Relaxed structures: R-3c Al2O3(01-12) on I-42d CuGaSe2(101)

3 cells of Al2O3(01-12) on 2 of CuGaSe2(101), with [2-201] along [11-1]; the film is strained by −0.3% and −4.7% in the plane and +2.5% along its normal. The learned potential PET-MAD placed the film on the substrate, for up to three pairs of terminations. DFT then relaxed up to 6 Å on each side of the interface, with the rest of the substrate held and the rest of the film rigid, and the same atoms of each slab alone.

The interface (60 Al, 20 Cu, 20 Ga, 90 O and 40 Se atoms), relaxed in r2SCAN+rVV10:
230
Lattice="-2.7971 6.1885 0 -8.3915 -6.1885 0 0 0 56" pbc="T T F"
Se -9.774 -0.883 6.853
Se -4.179 -0.883 6.853
Se -7.077 -3.274 7.864
Se -4.28 2.914 7.864
Ga -8.784 0.838 8.041
Ga -3.19 0.838 8.041
Ga -5.606 -1.532 8.638
Ga -2.809 4.657 8.638
Se -6.907 0.423 9.417
Se -1.313 0.423 9.417
Cu -8.279 -3.852 9.858
Cu -5.482 2.336 9.858
Se -9.787 -2.083 10.555
Se -4.193 -2.083 10.555
Cu -8.424 -0.21 11.17
Cu -2.83 -0.21 11.17
Se -6.998 -4.522 11.789
Se -4.201 1.666 11.789
Ga -5.594 -2.662 12.43
Ga -2.797 3.527 12.43
Se -7.014 -0.798 13.053
Se -1.42 -0.798 13.053
Ga -8.392 -5.124 13.677
Ga -5.594 1.065 13.677
Se -6.993 2.938 14.32
Se -1.399 2.938 14.32
Cu -8.392 -1.397 14.925
Cu -2.797 -1.397 14.925
Se -9.768 0.466 15.549
Se -4.174 0.466 15.549
Cu -5.594 -3.859 16.172
Cu -2.797 2.329 16.172
Se -6.993 -2.006 16.777
Se -4.196 4.183 16.777
Ga -5.594 -0.133 17.42
Ga -2.797 6.055 17.42
Se -7.014 1.73 18.044
Se -1.42 1.73 18.044
Ga -8.392 -2.595 18.667
Ga -5.594 3.593 18.667
Se -9.79 -0.722 19.311
Se -4.196 -0.722 19.311
Cu -8.392 1.131 19.915
Cu -2.797 1.131 19.915
Se -6.971 -3.194 20.539
Se -4.174 2.994 20.539
Cu -5.594 -1.331 21.163
Cu -2.797 4.858 21.163
Se -6.993 0.523 21.767
Se -1.399 0.523 21.767
Ga -8.392 -3.793 22.41
Ga -5.594 2.396 22.41
Se -9.812 -1.93 23.034
Se -4.217 -1.93 23.034
Ga -8.392 -0.066 23.658
Ga -2.797 -0.066 23.658
Se -6.993 -4.382 24.301
Se -4.196 1.806 24.301
Cu -5.594 -2.529 24.905
Cu -2.797 3.66 24.905
Se -6.971 -0.665 25.529
Se -1.377 -0.665 25.529
Cu -8.437 -4.971 26.102
Cu -5.557 1.181 26.196
Se -9.782 -3.093 26.721
Se -6.981 3.027 26.765
Ga -8.369 -1.27 27.386
Ga -2.79 -1.285 27.435
Se -9.88 0.536 27.933
Se -4.034 0.725 28.027
Ga -5.67 -3.803 28.597
Ga -2.66 2.634 28.724
Se -6.775 -1.715 29.14
Cu -5.794 0.485 29.459
Se -4.287 4.322 29.462
Cu -0.303 0.182 29.606
Se -1.133 2.209 30.451
Se -7.511 1.517 30.593
Cu -5.659 2.93 30.723
Cu -8.226 -2.123 30.925
O -7.782 -1.419 32.685
O -5.11 -1.69 32.798
O -9.829 0.351 32.772
O -3.305 2.406 32.808
O -5.885 2.734 32.779
O -1.318 0.558 32.864
Al -1.515 2.297 33.005
Al -8.043 0.308 33.055
Al -6.514 -2.669 33.184
Al -4.676 1.442 33.237
Al -2.828 5.568 33.226
Al -3.35 -1.784 33.258
O -8.12 -3.593 33.737
O -10.231 -2.101 33.734
O -3.713 -0.027 33.832
O -6.268 0.534 33.753
O -8.367 2.044 33.779
O -4.393 4.621 33.848
Al -7.144 -4.971 34.539
Al -8.586 -1.929 34.552
Al -5.293 -0.833 34.568
Al -2.012 0.178 34.584
Al -6.71 2.195 34.594
Al -3.386 3.251 34.564
O -6.666 -1.957 34.943
O -8.607 -0.155 34.929
O -3.973 -2.229 34.99
O -0.098 0.091 34.998
O -2.087 1.928 34.982
O -4.796 2.148 34.989
O -6.786 -4.379 36.275
O -8.767 -2.563 36.287
O -2.244 -0.495 36.308
O -4.937 -0.258 36.297
O -6.908 1.55 36.301
O -3.061 3.868 36.299
Al -8.294 0.443 36.644
Al -6.882 -2.62 36.656
Al -3.621 -1.605 36.674
Al -5.012 1.502 36.68
Al -1.756 2.517 36.666
Al -3.148 5.626 36.675
O -5.197 -2.442 37.409
O -7.301 -0.915 37.406
O -9.852 -0.378 37.409
O -0.771 1.151 37.419
O -3.332 1.683 37.419
O -5.439 3.212 37.417
Al -7.482 -4.861 38.153
Al -8.871 -1.746 38.153
Al -5.617 -0.736 38.153
Al -2.344 0.317 38.153
Al -7.006 2.38 38.153
Al -3.752 3.39 38.153
O -7.564 -3.096 38.502
O -3.725 -0.794 38.502
O -5.699 1.029 38.502
O -8.387 1.268 38.502
O -1.86 3.331 38.502
O -3.834 5.155 38.502
O -7.694 -5.515 39.87
O -5.829 -1.389 39.87
O -8.518 -1.15 39.868
O -1.991 0.913 39.868
O -3.965 2.736 39.87
O -6.653 2.976 39.868
Al -7.21 -2.501 40.217
Al -3.936 -1.448 40.218
Al -0.683 -0.438 40.217
Al -8.597 0.615 40.218
Al -5.345 1.625 40.217
Al -2.071 2.678 40.218
O -6.223 -3.867 40.963
O -8.78 -3.332 40.965
O -2.253 -1.269 40.965
O -4.358 0.258 40.963
O -6.915 0.793 40.965
O -2.493 4.384 40.963
Al -7.793 -4.698 41.711
Al -9.202 -1.625 41.71
Al -5.929 -0.573 41.711
Al -2.675 0.438 41.71
Al -7.337 2.501 41.71
Al -4.064 3.553 41.711
O -4.622 -1.923 42.059
O -7.309 -1.684 42.06
O -9.284 0.14 42.059
O -0.783 0.379 42.06
O -2.757 2.203 42.059
O -5.445 2.442 42.06
O -7.44 -4.102 43.426
O -9.414 -2.279 43.427
O -2.887 -0.216 43.427
O -5.575 0.024 43.426
O -7.549 1.847 43.427
O -3.711 4.149 43.426
Al -7.52 -2.337 43.776
Al -4.268 -1.327 43.775
Al -0.993 -0.274 43.776
Al -8.93 0.736 43.775
Al -5.655 1.788 43.776
Al -2.403 2.798 43.775
O -5.838 -2.159 44.523
O -7.942 -0.631 44.521
O -10.5 -0.096 44.523
O -1.416 1.432 44.521
O -3.973 1.967 44.523
O -6.078 3.495 44.521
Al -8.123 -4.578 45.266
Al -4.851 -3.527 45.267
Al -9.513 -1.464 45.267
Al -6.258 -0.452 45.266
Al -2.987 0.599 45.267
Al -4.393 3.674 45.266
O -8.211 -2.818 45.635
O -1.685 -0.755 45.635
O -4.37 -0.504 45.636
O -6.347 1.308 45.635
O -9.031 1.558 45.636
O -2.505 3.621 45.636
O -8.356 -5.23 46.952
O -4.513 -2.916 46.952
O -6.491 -1.104 46.952
O -9.175 -0.853 46.952
O -2.648 1.209 46.952
O -4.626 3.021 46.952
Al -7.859 -2.233 47.37
Al -4.572 -1.149 47.373
Al -1.333 -0.17 47.37
Al -9.234 0.913 47.373
Al -5.994 1.893 47.37
Al -2.708 2.976 47.373
O -6.874 -3.587 48.154
O -9.426 -3.043 48.159
O -2.9 -0.98 48.159
O -5.009 0.538 48.154
O -7.562 1.083 48.159
O -3.144 4.664 48.154
Al -8.461 -4.545 48.731
Al -5.1 -3.303 48.73
Al -9.762 -1.24 48.73
Al -6.596 -0.42 48.731
Al -3.235 0.823 48.73
Al -4.731 3.706 48.731
O -8.011 -1.364 49.144
O -1.485 0.699 49.144
O -6.147 2.762 49.144
O -5.333 -1.624 49.154
O -9.995 0.439 49.154
O -3.468 2.502 49.154

The strained slab of R-3c Al2O3(01-12) alone (60 Al and 90 O atoms), relaxed in r2SCAN+rVV10:
150
Lattice="-2.7971 6.1885 0 -8.3915 -6.1885 0 0 0 30.24" pbc="T T F"
O -5.125 -1.698 6.944
O -7.802 -1.44 6.935
O -9.786 0.364 6.945
O -1.276 0.623 6.935
O -3.259 2.427 6.944
O -5.938 2.686 6.935
Al -6.536 -2.648 7.353
Al -3.37 -1.824 7.354
Al -8.031 0.239 7.354
Al -4.671 1.478 7.353
Al -1.505 2.302 7.354
Al -2.806 5.604 7.353
O -8.125 -3.604 7.937
O -10.233 -2.084 7.933
O -3.707 -0.021 7.933
O -6.261 0.522 7.937
O -8.369 2.042 7.933
O -4.396 4.647 7.937
Al -7.137 -4.96 8.715
Al -8.556 -1.914 8.713
Al -5.272 -0.834 8.715
Al -2.03 0.149 8.713
Al -6.692 2.212 8.713
Al -3.407 3.291 8.715
O -3.952 -2.211 9.133
O -6.638 -1.964 9.133
O -8.613 -0.148 9.133
O -0.111 0.099 9.133
O -2.087 1.915 9.133
O -4.773 2.162 9.133
O -6.786 -4.374 10.448
O -8.763 -2.558 10.448
O -2.236 -0.495 10.448
O -4.922 -0.248 10.448
O -6.899 1.568 10.448
O -3.057 3.878 10.448
Al -6.873 -2.613 10.823
Al -3.618 -1.6 10.823
Al -8.279 0.463 10.823
Al -5.008 1.513 10.823
Al -1.753 2.526 10.823
Al -3.143 5.638 10.823
O -5.189 -2.433 11.569
O -7.295 -0.905 11.57
O -9.85 -0.37 11.569
O -0.768 1.158 11.57
O -3.324 1.693 11.569
O -5.43 3.221 11.57
Al -7.476 -4.852 12.307
Al -8.864 -1.737 12.307
Al -5.611 -0.727 12.307
Al -2.338 0.326 12.307
Al -7 2.388 12.307
Al -3.746 3.399 12.307
O -7.558 -3.087 12.656
O -3.719 -0.785 12.656
O -5.693 1.038 12.656
O -8.38 1.278 12.656
O -1.854 3.34 12.656
O -3.828 5.164 12.656
O -7.688 -5.506 14.024
O -5.823 -1.38 14.024
O -8.511 -1.141 14.022
O -1.984 0.922 14.022
O -3.958 2.745 14.024
O -6.646 2.985 14.022
Al -7.204 -2.492 14.371
Al -3.929 -1.439 14.372
Al -0.677 -0.429 14.371
Al -8.591 0.624 14.372
Al -5.339 1.634 14.371
Al -2.064 2.687 14.372
O -6.216 -3.858 15.117
O -8.774 -3.323 15.119
O -2.247 -1.26 15.119
O -4.351 0.267 15.117
O -6.909 0.802 15.119
O -2.487 4.393 15.117
Al -7.787 -4.689 15.865
Al -9.195 -1.616 15.864
Al -5.922 -0.564 15.865
Al -2.669 0.447 15.864
Al -7.331 2.51 15.864
Al -4.058 3.562 15.865
O -4.615 -1.914 16.213
O -7.303 -1.675 16.214
O -9.277 0.149 16.213
O -0.776 0.388 16.214
O -2.751 2.212 16.213
O -5.438 2.451 16.214
O -7.434 -4.093 17.58
O -9.408 -2.27 17.581
O -2.881 -0.207 17.581
O -5.569 0.032 17.58
O -7.543 1.856 17.581
O -3.704 4.158 17.58
Al -7.514 -2.328 17.929
Al -4.261 -1.318 17.929
Al -0.987 -0.265 17.929
Al -8.923 0.745 17.929
Al -5.649 1.797 17.929
Al -2.397 2.807 17.929
O -5.832 -2.15 18.677
O -7.936 -0.622 18.675
O -10.494 -0.087 18.677
O -1.409 1.441 18.675
O -3.967 1.976 18.677
O -6.071 3.504 18.675
Al -8.117 -4.569 19.421
Al -4.845 -3.518 19.421
Al -9.507 -1.455 19.421
Al -6.252 -0.443 19.421
Al -2.98 0.607 19.421
Al -4.387 3.683 19.421
O -8.205 -2.809 19.789
O -1.679 -0.746 19.789
O -4.363 -0.495 19.79
O -6.34 1.317 19.789
O -9.025 1.567 19.79
O -2.498 3.63 19.79
O -8.35 -5.221 21.106
O -4.507 -2.907 21.106
O -6.485 -1.096 21.106
O -9.169 -0.845 21.106
O -2.642 1.218 21.106
O -4.62 3.03 21.106
Al -7.853 -2.224 21.524
Al -4.566 -1.141 21.527
Al -1.326 -0.161 21.524
Al -9.228 0.922 21.527
Al -5.988 1.902 21.524
Al -2.701 2.985 21.527
O -6.867 -3.578 22.308
O -9.42 -3.034 22.313
O -2.893 -0.971 22.313
O -5.003 0.547 22.308
O -7.555 1.092 22.313
O -3.138 4.673 22.308
Al -8.455 -4.536 22.885
Al -5.093 -3.294 22.884
Al -9.755 -1.231 22.884
Al -6.59 -0.411 22.885
Al -3.229 0.832 22.884
Al -4.725 3.715 22.885
O -5.327 -1.615 23.308
O -8.005 -1.355 23.299
O -9.989 0.448 23.308
O -1.478 0.708 23.299
O -3.462 2.511 23.308
O -6.14 2.771 23.299

The interface (60 Al, 20 Cu, 20 Ga, 90 O and 40 Se atoms), relaxed in r2SCAN+rVV10:
230
Lattice="-2.7971 6.1885 0 -8.3915 -6.1885 0 0 0 56" pbc="T T F"
Se -7.374 1.667 6.899
Se -1.78 1.667 6.899
Cu -8.472 -5.806 7.589
Cu -5.675 0.382 7.589
Cu -8.714 -3.24 8.184
Cu -5.917 2.949 8.184
Se -9.686 -0.962 8.482
Se -4.092 -0.962 8.482
Ga -8.307 1.01 8.99
Ga -2.712 1.01 8.99
Se -6.971 -3.348 9.735
Se -4.174 2.841 9.735
Ga -5.59 -1.436 10.332
Ga -2.793 4.752 10.332
Se -6.996 0.419 10.97
Se -1.402 0.419 10.97
Cu -8.397 -3.923 11.574
Cu -5.6 2.265 11.574
Se -9.768 -2.063 12.197
Se -4.174 -2.063 12.197
Cu -8.392 -0.199 12.821
Cu -2.797 -0.199 12.821
Se -6.993 -4.535 13.426
Se -4.196 1.654 13.426
Ga -5.594 -2.662 14.069
Ga -2.797 3.527 14.069
Se -7.014 -0.798 14.693
Se -1.42 -0.798 14.693
Ga -8.392 -5.124 15.316
Ga -5.594 1.065 15.316
Se -6.993 2.938 15.959
Se -1.399 2.938 15.959
Cu -8.392 -1.397 16.564
Cu -2.797 -1.397 16.564
Se -9.768 0.466 17.188
Se -4.174 0.466 17.188
Cu -5.594 -3.859 17.811
Cu -2.797 2.329 17.811
Se -6.993 -2.006 18.416
Se -4.196 4.183 18.416
Ga -5.594 -0.133 19.059
Ga -2.797 6.055 19.059
Se -7.014 1.73 19.683
Se -1.42 1.73 19.683
Ga -8.392 -2.595 20.306
Ga -5.594 3.593 20.306
Se -9.79 -0.722 20.95
Se -4.196 -0.722 20.95
Cu -8.392 1.131 21.554
Cu -2.797 1.131 21.554
Se -6.971 -3.194 22.178
Se -4.174 2.994 22.178
Cu -5.594 -1.331 22.802
Cu -2.797 4.858 22.802
Se -6.993 0.523 23.406
Se -1.399 0.523 23.406
Ga -8.392 -3.793 24.049
Ga -5.594 2.396 24.049
Se -9.812 -1.93 24.673
Se -4.217 -1.93 24.673
Ga -8.392 -0.066 25.297
Ga -2.797 -0.066 25.297
Se -4.206 1.784 25.941
Se -6.986 -4.381 25.953
Cu -2.836 3.656 26.547
Cu -5.542 -2.57 26.602
Se -1.426 -0.665 27.149
Se -6.883 -0.631 27.135
Cu -8.34 -5.082 27.817
Cu -5.409 1.163 27.947
Se -1.458 2.911 28.355
Se -6.772 3.138 28.357
Ga -8.408 -1.414 28.817
Ga -2.861 -0.973 29.12
Ga -5.944 -3.759 29.386
Se -9.747 0.375 29.636
Se -4.218 0.804 30.009
Ga -2.733 2.762 30.451
Se -3.866 4.896 30.625
Se -7.15 -2.262 30.669
O -1.946 2.557 32.19
O -8.28 -5.24 32.727
O -3.753 -1.405 32.754
O -8.376 0.695 32.755
O -4.566 2.945 32.791
Al -8.468 -3.522 32.904
O -6.403 -1.078 32.882
Al -4.752 4.697 32.952
Al -9.811 -0.252 33.089
Al -3.309 1.725 33.145
Al -5.15 -2.339 33.191
Al -6.618 0.597 33.218
O -8.916 -1.82 33.603
O -6.739 -3.285 33.733
O -2.303 0.299 33.698
O -2.98 4.941 33.706
O -4.854 0.824 33.807
O -6.973 2.36 33.775
Al -7.178 -1.602 34.511
Al -3.843 -0.557 34.516
Al -0.634 0.492 34.465
Al -8.557 1.549 34.526
Al -5.279 2.573 34.513
Al -2.014 3.694 34.613
O -9.145 -3.906 34.825
O -9.918 0.413 34.914
O -3.322 2.494 34.898
O -5.326 4.319 34.93
O -5.225 -1.663 34.964
O -7.261 0.163 34.965
O -7.379 -2.24 36.235
O -0.83 -0.15 36.23
O -3.513 0.08 36.248
O -5.488 1.904 36.246
O -10.03 -1.959 36.273
O -8.196 2.138 36.261
Al -8.747 -3.349 36.591
Al -5.467 -2.288 36.631
Al -2.21 -1.264 36.61
Al -10.138 -0.196 36.625
Al -6.877 0.796 36.626
Al -3.604 1.836 36.607
O -1.915 2.027 37.348
O -7.761 -4.694 37.358
O -3.783 -2.102 37.375
O -5.897 -0.577 37.37
O -8.455 -0.038 37.378
O -4.016 3.552 37.354
Al -7.461 -1.404 38.106
Al -4.208 -0.394 38.106
Al -0.935 0.658 38.106
Al -8.87 1.669 38.106
Al -5.597 2.721 38.106
Al -2.343 3.732 38.106
O -6.154 -2.755 38.455
O -8.842 -2.515 38.455
O -10.816 -0.692 38.455
O -2.316 -0.452 38.455
O -4.29 1.371 38.455
O -6.977 1.61 38.455
O -4.42 -1.047 39.822
O -7.108 -0.808 39.821
O -9.082 1.015 39.822
O -0.581 1.255 39.821
O -2.555 3.078 39.822
O -5.243 3.317 39.821
Al -9.053 -3.169 40.171
Al -5.8 -2.159 40.17
Al -2.526 -1.106 40.171
Al -10.462 -0.096 40.17
Al -7.188 0.957 40.171
Al -3.936 1.967 40.17
O -4.813 -3.525 40.916
O -7.371 -2.99 40.918
O -9.475 -1.463 40.916
O -2.948 0.6 40.916
O -5.506 1.135 40.918
O -3.641 5.261 40.918
Al -6.384 -4.356 41.664
Al -7.792 -1.283 41.663
Al -4.519 -0.231 41.664
Al -1.266 0.78 41.663
Al -5.928 2.843 41.663
Al -2.655 3.895 41.664
O -7.765 -5.467 42.013
O -3.212 -1.581 42.012
O -5.9 -1.342 42.013
O -7.874 0.482 42.012
O -1.348 2.545 42.012
O -4.035 2.784 42.013
O -6.031 -3.76 43.379
O -8.004 -1.937 43.38
O -1.478 0.126 43.38
O -4.166 0.365 43.379
O -6.14 2.189 43.38
O -2.301 4.491 43.379
Al -9.385 -3.048 43.728
Al -6.111 -1.995 43.728
Al -2.858 -0.986 43.728
Al -10.773 0.067 43.728
Al -7.52 1.077 43.728
Al -4.246 2.13 43.728
O -8.398 -4.415 44.474
O -4.429 -1.817 44.476
O -6.533 -0.289 44.474
O -9.091 0.246 44.476
O -2.564 2.309 44.476
O -4.668 3.837 44.474
Al -6.713 -4.236 45.219
Al -8.104 -1.123 45.22
Al -4.849 -0.11 45.219
Al -1.577 0.94 45.22
Al -6.239 3.003 45.22
Al -2.984 4.015 45.219
O -6.802 -2.476 45.588
O -9.487 -2.225 45.589
O -2.96 -0.163 45.589
O -4.937 1.65 45.588
O -7.622 1.9 45.589
O -3.072 5.776 45.588
O -6.947 -4.888 46.905
O -5.082 -0.763 46.905
O -7.766 -0.512 46.905
O -1.239 1.551 46.905
O -3.217 3.363 46.905
O -5.901 3.614 46.905
Al -8.315 -6.016 47.323
Al -9.69 -2.871 47.325
Al -6.45 -1.891 47.323
Al -3.163 -0.808 47.325
Al -7.825 1.255 47.325
Al -4.585 2.235 47.323
O -5.464 -3.245 48.107
O -8.017 -2.701 48.112
O -10.126 -1.183 48.107
O -1.49 -0.638 48.112
O -3.599 0.88 48.107
O -6.152 1.425 48.112
Al -7.052 -4.203 48.684
Al -8.352 -0.898 48.683
Al -5.187 -0.078 48.684
Al -1.825 1.165 48.683
Al -6.487 3.227 48.683
Al -3.322 4.048 48.684
O -8.467 -5.148 49.097
O -3.924 -1.282 49.107
O -6.602 -1.022 49.097
O -8.586 0.781 49.107
O -2.059 2.844 49.107
O -4.737 3.103 49.097
